Relaxed structures from a DFT study of a free-standing (01-12) film of 8 cation layers cut from α (corundum, R-3c) Ga2O3; indexed on a 5.0 × 5.0 × 13.4 Å cell, with 3 H2O taken up on each face per 27 Å² cell

They can include metastable forms, forms that only their symmetry keeps from distorting, and reference structures, such as a clean host or a free molecule. Many lattices were held, and may come from another functional. Learned potentials proposed many of the starting structures, and made any amorphous part.

A film (16 Ga, 12 H and 30 O atoms), relaxed in r2SCAN+rVV10:
58
Lattice="4.9907 0 0 0 5.3259 0 0 0 31.8" pbc="T T F"
O 2.978 2.015 7.005
H 3.956 2.135 7.017
H 2.767 1.065 7.084
H 1.173 2.191 7.458
H 1.309 4.322 7.625
O 0.429 2.687 7.823
O 1.615 5.197 7.936
H 2.969 2.731 8.513
H 4.789 0.115 8.651
O 4.208 0.496 9.351
O 3.263 3.171 9.371
Ga 0.078 2.394 9.616
Ga 2.408 5.017 9.595
O 1.519 1.231 10.418
O 0.967 3.883 10.474
Ga 4.967 0.016 11.241
Ga 2.506 2.671 11.236
O 4.24 1.9 11.541
O 3.236 4.569 11.536
O 0.759 0.176 12.985
O 1.737 2.832 12.988
Ga 4.986 2.075 13.312
Ga 2.497 4.735 13.309
O 3.475 0.882 14.079
O 4.008 3.547 14.077
Ga 2.491 2.353 14.848
Ga 0.001 5.018 14.847
O 0.752 1.593 15.184
O 1.738 4.255 15.183
O 3.248 2.511 16.611
O 4.234 5.174 16.609
Ga 4.985 1.749 16.946
Ga 2.495 4.414 16.946
O 1.511 0.559 17.715
O 0.978 3.22 17.716
Ga 2.49 2.032 18.484
Ga 0 4.693 18.48
O 4.227 1.265 18.808
O 3.249 3.935 18.805
O 1.75 2.199 20.256
O 0.746 4.867 20.252
Ga 0.019 1.427 20.551
Ga 2.48 4.096 20.557
O 4.018 2.884 21.319
O 3.467 0.212 21.374
Ga 2.579 1.75 22.201
Ga 4.908 4.374 22.173
O 0.778 0.945 22.441
O 1.723 3.595 22.422
H 0.196 1.325 23.141
H 2.015 4.032 23.283
O 3.375 1.566 23.859
O 4.548 4.084 23.966
H 3.674 2.443 24.173
H 3.817 4.601 24.327
H 2.202 0.366 24.721
H 1.015 4.624 24.773
O 1.993 4.742 24.795

A film (16 Ga, 12 H and 30 O atoms), relaxed in r2SCAN+rVV10:
58
Lattice="4.9907 0 0 0 5.3259 0 0 0 31.9" pbc="T T F"
H 4.554 4.068 6.981
O 4.205 4.973 6.978
H 2.737 5.004 7.412
H 0.884 1.861 7.483
H 1.429 4.182 7.849
H 4.452 5.308 7.883
O 0.79 2.664 8.01
O 1.88 5.067 7.969
H 2.724 2.746 8.814
O 4.224 0.533 9.505
O 3.29 3.189 9.473
Ga 0.045 2.314 9.729
Ga 2.516 5.091 9.844
O 0.994 3.879 10.525
O 1.534 1.245 10.553
Ga 4.972 0.017 11.303
Ga 2.497 2.691 11.386
O 4.233 1.94 11.688
O 3.237 4.569 11.686
O 0.738 0.174 13.085
O 1.717 2.842 13.122
Ga 4.968 2.074 13.44
Ga 2.471 4.744 13.453
O 3.456 0.884 14.212
O 3.986 3.548 14.215
Ga 2.475 2.357 14.978
Ga 4.967 5.019 14.971
O 0.736 1.589 15.308
O 1.715 4.259 15.313
O 3.23 2.511 16.742
O 4.215 5.174 16.739
Ga 4.969 1.745 17.075
Ga 2.476 4.413 17.077
O 1.493 0.558 17.845
O 0.96 3.217 17.845
Ga 2.473 2.029 18.614
Ga 4.973 4.69 18.61
O 4.211 1.261 18.939
O 3.232 3.932 18.936
O 1.736 2.194 20.387
O 0.731 4.862 20.383
Ga 0.006 1.42 20.683
Ga 2.467 4.092 20.69
O 4.005 2.878 21.45
O 3.454 0.205 21.507
Ga 2.566 1.744 22.33
Ga 4.895 4.367 22.306
O 0.765 0.938 22.573
O 1.71 3.589 22.554
H 0.183 1.318 23.273
H 2.002 4.028 23.414
O 3.359 1.561 23.989
O 4.538 4.075 24.099
H 3.66 2.436 24.303
H 3.799 4.582 24.461
H 2.194 0.363 24.846
H 1.006 4.618 24.906
O 1.985 4.738 24.922

A film (16 Ga, 12 H and 30 O atoms), relaxed in r2SCAN+rVV10:
58
Lattice="4.9907 0 0 0 5.3259 0 0 0 31.8" pbc="T T F"
O 2.846 1.999 7.047
H 1.933 2.371 7.017
H 2.605 1.053 7.179
H 4.682 2.523 7.274
H 1.261 4.29 7.666
O 0.471 2.732 7.815
O 1.617 5.159 7.942
H 2.972 2.687 8.522
H 4.788 0.121 8.634
O 4.204 0.504 9.331
O 3.245 3.153 9.381
Ga 0.068 2.399 9.603
Ga 2.408 5.012 9.599
O 1.503 1.229 10.405
O 0.956 3.877 10.468
Ga 4.963 0.019 11.229
Ga 2.496 2.663 11.229
O 4.23 1.895 11.537
O 3.227 4.573 11.522
O 0.751 0.175 12.975
O 1.729 2.831 12.98
Ga 4.976 2.074 13.304
Ga 2.488 4.735 13.298
O 3.466 0.881 14.071
O 3.999 3.548 14.066
Ga 2.482 2.353 14.838
Ga 4.982 5.018 14.838
O 0.743 1.593 15.174
O 1.729 4.255 15.173
O 3.239 2.512 16.601
O 4.225 5.174 16.6
Ga 4.977 1.75 16.937
Ga 2.486 4.414 16.936
O 1.502 0.56 17.704
O 0.97 3.221 17.707
Ga 2.481 2.033 18.474
Ga 4.983 4.694 18.47
O 4.219 1.267 18.798
O 3.242 3.936 18.794
O 1.744 2.202 20.246
O 0.74 4.87 20.242
Ga 0.014 1.429 20.541
Ga 2.476 4.099 20.547
O 4.013 2.887 21.309
O 3.462 0.214 21.365
Ga 2.575 1.752 22.192
Ga 4.904 4.376 22.164
O 0.774 0.948 22.431
O 1.719 3.598 22.411
H 0.192 1.327 23.132
H 2.012 4.038 23.27
O 3.372 1.571 23.85
O 4.549 4.086 23.958
H 3.673 2.448 24.162
H 3.812 4.594 24.32
H 2.204 0.374 24.71
H 1.016 4.629 24.763
O 1.994 4.749 24.783
